Relaxed structures from a DFT study of interstitial H near the interface of nitrided SiO2 on the polar faces of 4H-SiC

They can include metastable forms and reference structures, such as a clean host or a free molecule. Learned potentials proposed many of the starting structures, and made any amorphous part.

A periodic cell (C166H7N26O124Si244, net moment 1 μB), relaxed in HSE06:
567
Lattice="10.6704 11.089 0 -11.524 11.089 0 -0.4669 -0.38 26.8402" pbc="T T T"
C -3.538 11.783 0.567
C 7.563 11.795 0.564
C 3.289 7.292 0.736
C 0.204 7.947 0.707
C 1.608 13.142 0.732
C -9.491 13.154 0.723
C 2.852 18.376 0.7
C -0.253 19.027 0.674
C -0.966 2.944 0.822
C -4.766 6.516 0.765
C -1.393 14.017 0.826
C 1.218 5.063 0.893
N -2.725 8.785 0.915
N 8.369 8.794 0.913
N -5.695 9.565 0.893
N 5.4 9.572 0.913
N -0.553 10.966 0.927
N 10.543 10.972 0.922
N -6.517 12.468 0.949
C 0.78 16.145 0.881
N -1.85 5.823 1.031
C 6.307 6.588 1.017
N -8.651 10.249 0.959
N 2.45 10.246 0.973
N 4.579 12.466 0.957
N -4.422 14.691 1.015
N 6.667 14.698 0.999
N -7.326 15.384 0.984
N 3.763 15.372 0.999
N -2.298 16.911 1.017
Si -6.077 7.853 1.301
Si -1.054 9.285 1.323
Si -3.997 10.004 1.28
Si 7.098 10.013 1.284
Si -1.796 12.215 1.336
Si 9.303 12.226 1.331
Si 1.555 19.637 1.331
Si -1.485 20.381 1.319
Si 0.768 3.335 1.445
Si -3.054 7.075 1.422
Si 5.012 7.872 1.354
Si 1.99 8.549 1.364
Si -6.961 10.76 1.384
Si 4.135 10.76 1.4
Si -9.947 11.416 1.377
Si 1.15 11.409 1.387
Si -4.842 12.992 1.378
Si 6.254 12.993 1.376
Si -7.759 13.688 1.379
Si 3.333 13.676 1.39
Si 0.34 14.415 1.444
Si -5.671 15.893 1.421
Si 2.513 16.603 1.444
Si -3.49 18.18 1.435
Si -2.323 4.137 1.456
Si 2.949 5.52 1.455
Si -0.161 6.25 1.491
Si -2.753 15.216 1.46
Si 5.412 15.866 1.458
Si -0.602 17.335 1.476
C -6.11 7.773 3.212
C -0.977 9.239 3.231
C -3.973 10.029 3.204
C 7.126 10.033 3.208
C -1.844 12.221 3.235
C 9.255 12.225 3.231
C 1.556 19.586 3.231
C -1.4 20.331 3.226
C 0.746 3.335 3.31
C -2.268 4.089 3.319
C 2.881 5.566 3.319
C -0.123 6.289 3.339
C -3.124 7.056 3.295
C 4.97 7.797 3.262
C 1.985 8.501 3.257
C -6.96 10.734 3.266
C 4.135 10.739 3.281
C -9.947 11.472 3.263
C 1.148 11.469 3.273
C -4.816 12.943 3.264
C 6.282 12.946 3.263
C -7.812 13.685 3.272
C 3.283 13.683 3.28
C 0.318 14.422 3.308
C -2.692 15.178 3.321
C -5.672 15.919 3.312
C 5.425 15.919 3.32
C 2.451 16.654 3.309
C -0.553 17.378 3.326
C -3.538 18.154 3.312
Si 0.298 1.607 3.898
Si 2.453 3.832 3.928
Si -0.552 4.562 3.937
Si -3.544 5.33 3.936
Si 4.583 6.068 3.925
Si 1.588 6.789 3.927
Si -1.413 7.539 3.921
Si -4.404 8.298 3.873
Si 6.693 8.302 3.886
Si -7.395 9.006 3.87
Si 3.695 9.018 3.905
Si 0.715 9.74 3.893
Si -2.265 10.486 3.863
Si 8.835 10.489 3.861
Si -5.252 11.23 3.894
Si 5.845 11.232 3.899
Si -8.239 11.964 3.902
Si 2.855 11.963 3.913
Si -0.131 12.694 3.901
Si -3.12 13.442 3.905
Si 7.978 13.443 3.906
Si -6.098 14.186 3.908
Si 4.997 14.18 3.914
Si 2.024 14.92 3.927
Si -0.978 15.651 3.935
Si -3.973 16.422 3.934
Si 4.152 17.153 3.917
Si 1.158 17.877 3.914
Si -1.834 18.632 3.925
Si 0.293 20.831 3.882
C 0.298 1.609 5.787
C 2.445 3.836 5.809
C -0.551 4.57 5.814
C -3.543 5.326 5.814
C 4.578 6.065 5.81
C 1.585 6.793 5.814
C -1.414 7.539 5.804
C -4.407 8.283 5.778
C 6.693 8.287 5.789
C -7.391 9.005 5.777
C 3.701 9.012 5.803
C 0.721 9.738 5.788
C -2.266 10.481 5.765
C 8.834 10.482 5.765
C -5.252 11.227 5.791
C 5.845 11.229 5.797
C -8.236 11.965 5.794
C 2.859 11.966 5.803
C -0.13 12.698 5.789
C -3.115 13.441 5.794
C 7.983 13.441 5.795
C -6.094 14.185 5.797
C 5.003 14.184 5.8
C 2.018 14.926 5.807
C -0.976 15.661 5.811
C -3.969 16.416 5.814
C 4.15 17.154 5.801
C 1.157 17.882 5.803
C -1.835 18.63 5.807
C 0.298 20.828 5.778
Si 0.734 3.336 6.415
Si -2.266 4.085 6.413
Si 2.875 5.565 6.423
Si -0.131 6.306 6.418
Si -3.122 7.051 6.424
Si -6.107 7.786 6.42
Si 4.99 7.787 6.428
Si 2.001 8.516 6.437
Si -0.984 9.259 6.419
Si -3.972 9.999 6.411
Si 7.127 10.001 6.416
Si -6.96 10.73 6.414
Si 4.137 10.734 6.428
Si -9.944 11.461 6.401
Si 1.151 11.461 6.407
Si -1.837 12.2 6.4
Si 9.261 12.2 6.4
Si -4.82 12.95 6.42
Si 6.278 12.95 6.425
Si -7.797 13.691 6.415
Si 3.298 13.692 6.419
Si 0.307 14.426 6.414
Si -2.693 15.175 6.41
Si -5.674 15.914 6.428
Si 5.423 15.914 6.427
Si 2.446 16.654 6.418
Si -0.556 17.395 6.416
Si -3.547 18.141 6.425
Si 1.578 19.604 6.424
Si -1.407 20.35 6.417
C -1.409 1.106 8.277
C 0.735 3.339 8.294
C -2.272 4.091 8.283
C -5.251 4.824 8.314
C 2.877 5.564 8.3
C -0.135 6.311 8.292
C -3.118 7.047 8.315
C -6.107 7.779 8.31
C 4.991 7.78 8.318
C -9.093 8.513 8.321
C 2.002 8.513 8.331
C -0.98 9.262 8.311
C -3.972 9.996 8.303
C 7.126 9.998 8.308
C -6.96 10.728 8.31
C 4.138 10.731 8.321
C -9.941 11.455 8.279
C 1.156 11.455 8.285
C -1.836 12.194 8.276
C -4.819 12.953 8.308
C 6.278 12.954 8.312
C -7.792 13.694 8.292
C 3.306 13.695 8.295
C 0.309 14.427 8.294
C -2.697 15.18 8.281
C -5.677 15.912 8.315
C 2.45 16.654 8.296
C -0.56 17.4 8.29
C -3.543 18.136 8.316
C -1.406 20.352 8.309
Si -1.006 2.839 8.866
Si -3.967 3.595 8.938
Si 1.163 5.098 8.891
Si -1.831 5.807 8.934
Si -4.826 6.548 8.944
Si -2.686 8.774 8.94
Si 8.412 8.775 8.941
Si -5.678 9.496 8.944
Si -11.641 10.986 8.935
Si -0.545 10.985 8.937
Si -3.539 11.719 8.933
Si 7.559 11.721 8.937
Si -6.528 12.456 8.936
Si 4.57 12.458 8.943
Si -9.489 13.169 8.885
Si 1.608 13.169 8.888
Si -1.432 13.928 8.865
Si -4.393 14.683 8.935
Si -7.38 15.418 8.949
Si 3.717 15.419 8.949
Si 0.737 16.187 8.889
Si -2.257 16.895 8.932
Si -5.252 17.637 8.946
Si -7.81 7.281 8.954
Si 3.287 7.281 8.96
Si 0.289 8.023 8.956
Si 5.419 9.497 8.95
Si -8.669 10.237 8.951
Si 2.428 10.238 8.959
Si -0.136 19.113 8.951
C -1.013 2.837 10.713
C 1.165 5.11 10.75
C -9.478 13.157 10.744
C 1.62 13.158 10.747
C -1.439 13.925 10.712
C 0.74 16.199 10.748
C -3.959 3.6 10.831
C -1.825 5.803 10.834
C -4.822 6.546 10.838
C -2.682 8.781 10.832
C -5.683 9.484 10.842
C 5.414 9.486 10.848
C -11.633 10.994 10.837
C -0.535 10.994 10.839
C -3.535 11.724 10.827
C 7.561 11.725 10.832
C -6.531 12.456 10.829
C 4.566 12.458 10.836
C -4.385 14.688 10.827
C -2.252 16.891 10.832
C -5.248 17.636 10.839
C -3.109 19.871 10.833
C -7.817 7.272 10.859
C 3.28 7.272 10.864
C 0.278 8.019 10.862
C -8.675 10.231 10.86
C 2.423 10.231 10.867
C -7.377 15.42 10.855
C 3.721 15.42 10.856
C -0.148 19.108 10.857
Si 0.732 3.336 11.139
Si 0.306 14.425 11.138
Si -1.388 1.146 11.434
Si -2.231 4.066 11.436
Si -3.106 7.05 11.433
Si -3.978 10.001 11.448
Si -1.815 12.235 11.433
Si -4.824 12.964 11.433
Si 6.273 12.965 11.44
Si -2.658 15.154 11.433
Si -3.533 18.139 11.432
Si -5.231 4.824 11.478
Si 2.843 5.542 11.488
Si -0.121 6.278 11.489
Si -6.111 7.752 11.489
Si 4.986 7.753 11.492
Si -9.113 8.497 11.479
Si 1.984 8.497 11.485
Si -0.98 9.283 11.474
Si 7.119 10.002 11.453
Si -6.957 10.727 11.453
Si 4.14 10.729 11.461
Si -9.935 11.486 11.497
Si 1.163 11.487 11.502
Si -7.82 13.691 11.455
Si 3.278 13.692 11.46
Si -5.658 15.913 11.475
Si 2.419 16.631 11.486
Si -0.547 17.367 11.484
Si -1.406 20.372 11.473
C 0.733 3.33 12.862
C 0.308 14.419 12.861
C -1.37 1.173 13.332
C -3.096 7.062 13.297
C -3.986 10.011 13.332
C 7.109 10.012 13.338
C -6.959 10.713 13.34
C 4.137 10.715 13.349
C -1.797 12.263 13.33
C -4.84 12.975 13.3
C 6.257 12.977 13.308
C -2.62 15.139 13.349
C -3.524 18.15 13.296
C -2.193 4.052 13.353
C -5.189 4.834 13.392
C 2.822 5.503 13.423
C -0.128 6.254 13.442
C -6.128 7.722 13.409
C 4.969 7.722 13.412
C -9.129 8.486 13.362
C 1.967 8.487 13.369
C -0.984 9.316 13.382
C -7.837 13.704 13.361
C 3.262 13.705 13.368
C -5.617 15.922 13.388
C 2.399 16.592 13.421
C -0.554 17.342 13.434
C -1.412 20.404 13.381
C -9.933 11.507 13.482
C 1.165 11.509 13.487
Si 0.358 1.842 13.885
Si -2.69 2.36 13.921
Si 2.21 3.737 13.876
Si -0.373 4.384 13.891
Si -3.429 5.335 13.919
Si -7.412 8.985 13.917
Si 3.684 8.985 13.923
Si -2.294 10.557 13.939
Si 8.802 10.557 13.942
Si -5.267 11.251 13.931
Si 5.828 11.254 13.941
Si -0.069 12.932 13.885
Si -3.118 13.448 13.918
Si 1.784 14.827 13.877
Si -0.8 15.473 13.887
Si -3.857 16.422 13.916
Si -1.844 18.673 13.948
Si 4.55 5.961 14.047
Si -1.418 7.588 13.954
Si -4.397 8.267 13.961
Si 6.7 8.265 13.964
Si -8.19 11.979 13.987
Si 2.907 11.981 13.999
Si -6.102 14.217 13.977
Si 4.995 14.22 13.988
Si -6.545 5.962 14.052
Si 1.567 6.736 14.08
Si -10.377 9.745 14.059
Si 0.719 9.747 14.062
Si 1.142 17.824 14.069
C 0.736 3.3 15.175
C 0.307 14.392 15.174
H -4.384 8.265 15.441
H 6.716 8.26 15.444
O -3.129 5.463 15.53
O -7.607 8.944 15.539
O 3.488 8.945 15.544
O -3.554 16.543 15.527
O -2.709 2.194 15.56
O -2.547 10.742 15.573
O 8.546 10.744 15.575
O -7.885 12.057 15.608
O 3.212 12.064 15.622
O -3.138 13.28 15.556
O 4.54 5.666 15.684
N -1.586 7.789 15.667
N -5.221 11.498 15.672
N 5.871 11.507 15.684
N -6.149 14.189 15.737
O 4.123 16.762 15.692
N -2.007 18.866 15.661
N 0.74 9.435 15.807
N 4.947 14.197 15.75
N 1.213 17.887 15.844
N 0.317 20.516 15.803
N 1.635 6.805 15.86
Si -3.604 11.845 16.182
Si 7.492 11.849 16.186
H 0.72 3.272 16.262
Si -8.96 8.438 16.273
Si 2.133 8.448 16.282
Si -6.468 12.548 16.265
Si 4.627 12.559 16.286
H 0.291 14.363 16.261
Si -2.1 6.331 16.425
Si -2.524 17.411 16.421
O -0.73 5.456 16.695
Si -0.611 8.789 16.693
Si -6.515 15.577 16.718
Si 4.59 15.587 16.733
O -1.154 16.536 16.692
Si -1.03 19.859 16.686
Si 0.615 6.27 17.174
Si 0.201 17.343 17.158
O -4.967 5.184 17.706
O -2.868 6.776 17.745
O 0.035 7.696 17.716
O -5.408 16.27 17.689
O -3.302 17.864 17.733
O -0.379 18.766 17.708
O -8.502 8.431 17.8
O 2.595 8.455 17.808
O -1.293 9.716 17.829
O -3.613 11.957 17.762
O 7.484 11.961 17.765
O -7.596 15.002 17.824
O 3.511 15.02 17.846
O -1.725 20.777 17.819
O -6.628 12.579 17.875
O 4.468 12.602 17.9
Si -4.215 6.358 18.517
Si -4.642 17.427 18.507
O 1.159 5.677 18.607
O 0.779 16.738 18.571
O -5.132 7.682 18.685
O 5.978 7.664 18.724
Si -7.524 13.648 18.722
O 0.274 0.658 18.833
Si 3.578 13.673 18.758
O -0.136 11.761 18.864
O -9.009 13.065 18.948
O 2.093 13.091 18.99
Si -1.07 10.482 19.23
Si -1.504 21.553 19.212
Si -8.629 8.848 19.337
Si 2.481 8.873 19.347
O -5.064 10.339 19.313
O 6.028 10.337 19.31
Si -3.896 11.466 19.265
Si 7.201 11.461 19.264
O -9.039 10.41 19.364
O 2.092 10.439 19.384
Si -9.804 11.823 19.562
Si 1.308 11.839 19.597
Si -5.562 8.841 19.732
Si 5.547 8.839 19.751
O -2.519 10.832 19.774
O 8.571 10.803 19.758
O -3.653 5.835 19.931
O -4.066 16.845 19.892
Si 0.682 6.41 20.017
O -7.152 8.778 19.972
O 3.957 8.771 19.986
O -1.351 17.22 20.014
Si 0.279 17.439 19.988
O -0.953 6.231 20.118
O 1.43 7.868 20.068
O -4.102 12.806 20.14
O 7.009 12.8 20.142
O 1.012 18.906 20.065
O -6.86 13.818 20.172
O 4.216 13.861 20.222
O -0.371 9.827 20.578
O -0.801 20.908 20.563
Si -2.285 5.517 20.736
Si -2.687 16.578 20.689
O -2.171 3.889 20.801
O -2.622 14.961 20.909
O -4.887 8.456 21.139
O 6.24 8.492 21.164
O 1.016 11.946 21.2
O -10.096 11.955 21.162
Si -3.164 2.714 21.32
O 1.198 5.728 21.393
Si -3.629 13.768 21.363
O 0.743 16.746 21.385
Si -6.421 13.604 21.703
Si 4.716 13.686 21.744
Si -10.884 10.686 21.826
Si 0.223 10.673 21.854
O -5.023 14.403 21.926
O 6.131 14.465 21.884
O 7.598 10.515 22.139
O -6.077 12.08 22.148
O -2.845 17.315 22.108
O -2.515 6.067 22.229
O -3.467 10.385 22.169
O 5.033 12.153 22.183
O -2.41 1.892 22.499
Si -4.472 9.178 22.504
Si 6.669 9.26 22.501
O -2.893 12.895 22.514
O -7.659 14.035 22.629
O 3.571 14.196 22.747
O -0.564 0.071 22.768
O -9.839 9.921 22.8
O 1.264 9.892 22.826
O -0.987 11.141 22.792
Si 1.309 5.772 22.997
Si -2.548 11.393 23.017
Si 8.56 11.472 23.003
Si 0.842 16.846 22.991
O -5.745 9.771 23.291
O 5.387 9.807 23.309
O -5.189 16.988 23.28
Si -3.765 17.757 23.327
O 1.74 4.285 23.424
O -3.736 8.114 23.419
O 7.521 8.249 23.397
Si -3.354 6.564 23.494
O 2.443 6.811 23.499
O 1.407 15.439 23.515
O 1.872 17.992 23.459
Si -6.226 11.282 23.55
Si 4.883 11.318 23.56
O -4.694 5.678 23.694
O -0.552 17.163 23.744
O -0.049 6.159 23.772
Si 3.098 3.574 23.89
O -7.783 11.268 23.896
O 3.321 11.273 23.871
Si 2.756 14.732 24.024
Si -9.066 10.346 24.166
Si 2.078 10.306 24.174
O 4.139 4.654 24.466
Si 5.347 5.699 24.546
O -2.903 11.074 24.581
O 8.198 11.139 24.562
O -6.538 7.29 24.668
O -2.983 17.45 24.714
Si -5.815 5.846 24.834
O -2.441 6.512 24.806
O 4.689 7.167 24.824
Si 3.088 7.445 24.834
Si -8.13 7.502 24.792
O -5.373 11.936 24.782
O 5.717 11.97 24.806
O 3.761 15.752 24.775
O -8.56 9.032 24.931
O 2.671 8.994 24.889
O -8.911 13.619 25.025
Si -0.948 6.056 25.114
O -10.014 11.215 25.134
O 2.214 13.604 25.051
Si -1.449 17.091 25.085
O -0.067 2.144 25.232
O 1.138 11.177 25.16
O -0.468 13.207 25.238
O -2.826 2.385 25.377
O -3.237 13.422 25.368
O -1.083 4.472 25.482
Si -3.919 11.929 25.528
Si 7.181 11.971 25.53
O -1.552 15.521 25.493
Si 1.416 1.647 25.685
Si 1.018 12.707 25.693
O -5.239 16.171 25.707
H -4.307 16.418 25.657
Si -1.358 2.92 25.846
Si -1.777 13.957 25.849
O 2.094 17.79 26.139
O -0.835 18.22 26.114
O -5.007 5.874 26.224
O 2.552 6.701 26.175
O -0.297 7.15 26.154
H 0.796 4.69 26.645
H 0.357 15.769 26.633
